Relaxed structures: Ia-3 Lu2O3(110) on F-43m CdSe(110)

2 cells of Lu2O3(110) on 6 of CdSe(110), with [001] along [1-1-1]; the film is strained by +3.4% and +3.4% in the plane and −2.6% along its normal. The learned potential PET-MAD placed the film on the substrate, for up to three pairs of terminations. DFT then relaxed up to 6 Å on each side of the interface, with the rest of the substrate held and the rest of the film rigid, and the same atoms of each slab alone.

The strained slab of Ia-3 Lu2O3(110) alone (80 Lu and 120 O atoms), relaxed in r2SCAN+rVV10:
200
Lattice="8.6421 6.1109 0 -8.6421 12.2218 0 0 0 30.24" pbc="T T F"
O 6.722 5.995 7.001
O -1.92 9.051 7.001
O 0.139 6.227 7.073
O 0.139 15.393 7.073
Lu -0.098 4.12 7.243
Lu -0.098 13.287 7.243
O 0.475 1.966 7.32
O 4.016 8.664 7.275
O 0.475 11.133 7.32
O -4.626 11.719 7.275
Lu -1.956 6.958 7.398
Lu 2.329 9.936 7.418
Lu -6.313 12.992 7.418
Lu -1.956 16.125 7.398
O 4.589 4.41 7.599
O -2.053 4.626 7.606
Lu 4.754 6.629 7.56
O -4.053 7.465 7.599
Lu -3.888 9.685 7.56
O -2.053 13.792 7.606
Lu 7.899 6.742 8.633
Lu -0.743 9.797 8.633
O 3.384 11 8.819
O -5.258 14.056 8.819
O 1.07 4.416 8.907
O 1.367 8.909 8.918
Lu 5.231 9.696 8.903
O -7.275 11.965 8.918
Lu -3.411 12.751 8.903
O 1.07 13.583 8.907
Lu 0.99 6.686 8.998
Lu 0.99 15.853 8.998
O 3.167 6.319 9.117
O 5.862 7.539 9.147
O -5.475 9.375 9.117
O -2.781 10.595 9.147
Lu 3.283 4.075 9.219
O -1.113 7.597 9.209
Lu 3.283 13.241 9.219
O -1.113 16.763 9.209
O -0.036 1.615 10.531
O -2.005 4.451 10.461
O -0.036 10.782 10.531
O -2.005 13.617 10.461
Lu 2.168 10.195 10.592
Lu -6.474 13.25 10.592
O 4.823 4.63 10.711
O -3.82 7.685 10.711
Lu 0.141 3.824 10.809
Lu 4.474 6.889 10.792
O 4.138 9.132 10.847
Lu -4.168 9.944 10.792
O -4.504 12.187 10.847
Lu 0.141 12.991 10.809
O 0.338 6.038 11.02
Lu -1.866 6.639 11.006
O 0.338 15.205 11.02
Lu -1.866 15.806 11.006
O 2.312 3.164 11.09
O 2.312 12.331 11.09
Lu 5.703 9.725 12.32
Lu -2.939 12.78 12.32
O 3.083 6.21 12.362
O 1.475 9.234 12.37
O -5.559 9.265 12.362
O -7.167 12.29 12.37
Lu -0.663 0.956 12.537
Lu 3.695 4.039 12.538
Lu -4.947 7.095 12.538
O 5.798 7.391 12.48
Lu -0.663 10.122 12.537
O -2.845 10.447 12.48
O -1.083 7.951 12.595
O -1.083 17.117 12.595
O -0.789 3.264 12.705
O -3.102 5.792 12.713
O -0.789 12.431 12.705
O -3.102 14.958 12.713
Lu 1.087 7.091 12.755
Lu 1.087 16.257 12.755
O 2.415 3.006 13.987
O 2.415 12.172 13.987
Lu 4.302 7.077 14.081
O 4.463 9.37 14.07
Lu -4.341 10.133 14.081
O -4.179 12.425 14.07
O 0.01 5.802 14.205
O 0.01 14.968 14.205
Lu -2.008 6.875 14.301
Lu 2.313 9.932 14.3
Lu -6.329 12.988 14.3
Lu -2.008 16.041 14.301
O 4.613 4.897 14.398
O -4.029 7.953 14.398
O 0.166 1.326 14.531
Lu 0.327 3.62 14.52
O 0.166 10.492 14.531
Lu 0.327 12.787 14.52
O 2.214 7.69 14.613
O -6.428 10.746 14.613
Lu 3.539 3.605 15.846
Lu 3.539 12.772 15.846
O 5.414 7.437 15.898
O -0.912 7.961 15.888
O -3.228 10.492 15.898
O -0.912 17.127 15.888
O -2.931 5.801 16.008
O -2.931 14.967 16.008
O -1.17 3.305 16.12
Lu 0.931 6.662 16.064
Lu 5.289 9.741 16.065
O -1.17 12.472 16.12
Lu -3.354 12.796 16.065
Lu 0.931 15.829 16.064
O 1.545 4.486 16.239
O 3.15 10.628 16.231
O -5.492 13.684 16.231
O 1.545 13.652 16.239
Lu 7.566 7.087 16.281
Lu -1.076 10.142 16.281
O 2.324 7.529 17.514
O -6.318 10.584 17.514
O 4.283 4.668 17.594
Lu -2.138 7.11 17.605
O -4.359 7.723 17.594
Lu -2.138 16.276 17.605
O 0.497 1.564 17.73
O 0.497 10.73 17.73
Lu 0.152 3.824 17.826
Lu 4.474 6.876 17.827
Lu -4.168 9.931 17.827
Lu 0.152 12.99 17.826
O -0.193 6.081 17.923
O -0.193 15.247 17.923
Lu 2.443 9.701 18.048
Lu -6.199 12.757 18.048
O 6.625 6.224 18.141
O 4.665 9.083 18.06
O -2.017 9.28 18.141
O -3.977 12.139 18.06
O -1.266 3.144 19.417
O -2.85 6.156 19.429
Lu 1.4 6.677 19.391
O -1.266 12.311 19.417
O -2.85 15.322 19.429
Lu 1.4 15.844 19.391
Lu -0.616 0.959 19.603
Lu 3.657 4.012 19.582
O 1.473 4.328 19.552
Lu -4.985 7.067 19.582
Lu -0.616 10.126 19.603
O 1.473 13.494 19.552
O 3.241 11.002 19.65
O -5.401 14.058 19.65
O 3.576 6.336 19.803
O 1.221 8.858 19.765
O -5.066 9.392 19.803
Lu 5.367 10.152 19.792
O -7.421 11.914 19.765
Lu -3.275 13.208 19.792
O 6.751 5.981 21.074
O 0.093 6.281 21.077
O -1.891 9.036 21.074
O 0.093 15.447 21.077
Lu -0.048 3.974 21.175
Lu -0.048 13.14 21.175
O 4.274 8.869 21.312
O -4.368 11.924 21.312
O 0.259 1.822 21.469
Lu -2.038 6.827 21.455
Lu 2.24 9.979 21.522
O 0.259 10.988 21.469
Lu -6.402 13.035 21.522
Lu -2.038 15.993 21.455
O 4.438 4.346 21.604
O -4.205 7.402 21.604
Lu 4.611 6.671 21.744
Lu -4.031 9.726 21.744
O -2.145 4.582 21.766
O -2.145 13.748 21.766
O 1.065 4.364 22.949
Lu 7.794 6.493 22.862
O 1.22 8.76 22.887
Lu -0.848 9.548 22.862
O -7.422 11.815 22.887
O 1.065 13.53 22.949
Lu 0.907 6.674 23.009
Lu 5.191 9.663 23.001
Lu -3.451 12.718 23.001
Lu 0.907 15.84 23.009
O 3.513 11.048 23.079
O -5.129 14.104 23.079
Lu 3.078 4.04 23.173
O 3.094 6.206 23.158
O 6.022 7.72 23.241
O -5.549 9.261 23.158
O -2.62 10.775 23.241
Lu 3.078 13.207 23.173
O -1.16 7.441 23.318
O -1.16 16.607 23.318
